Relaxed structures: R-3m TlBiTe2(10-14) on P42/mnm SnO2(100)

1 cell of TlBiTe2(10-14) on 3 of SnO2(100), with [1-210] along [010]; the film is strained by +4.9% and +2.3% in the plane and −0.4% along its normal. The learned potential PET-MAD placed the film on the substrate, for up to three pairs of terminations. DFT then relaxed up to 6 Å on each side of the interface, with the rest of the substrate held and the rest of the film rigid, and the same atoms of each slab alone.

The strained slab of R-3m TlBiTe2(10-14) alone (7 Bi, 14 Te and 7 Tl atoms), relaxed in r2SCAN+rVV10:
28
Lattice="0 4.7519 0 -9.6145 0 0 0 0 33.6" pbc="T T F"
Te -2.446 1.356 6.988
Te -6.787 1.377 7.149
Tl -9.432 3.61 7.059
Bi -4.52 3.549 7.274
Bi -6.901 1.337 10.174
Tl -2.03 1.331 10.209
Te -4.683 3.711 10.193
Te -8.998 3.723 10.354
Te -6.622 1.342 13.441
Bi -8.781 3.72 13.545
Tl -3.975 3.722 13.548
Te -1.331 1.339 13.647
Te -8.859 3.718 16.688
Tl -6.212 1.346 16.796
Bi -1.403 1.344 16.792
Te -3.567 3.715 16.894
Te -1.481 1.342 19.936
Tl -8.449 3.722 20.043
Bi -3.64 3.72 20.04
Te -5.804 1.339 20.142
Te -3.399 3.706 23.248
Bi -5.485 1.333 23.44
Tl -0.754 1.324 23.383
Te -7.713 3.705 23.458
Bi -7.888 3.711 26.385
Te -5.551 1.325 26.457
Tl -3.015 3.694 26.577
Te -0.293 1.33 26.67
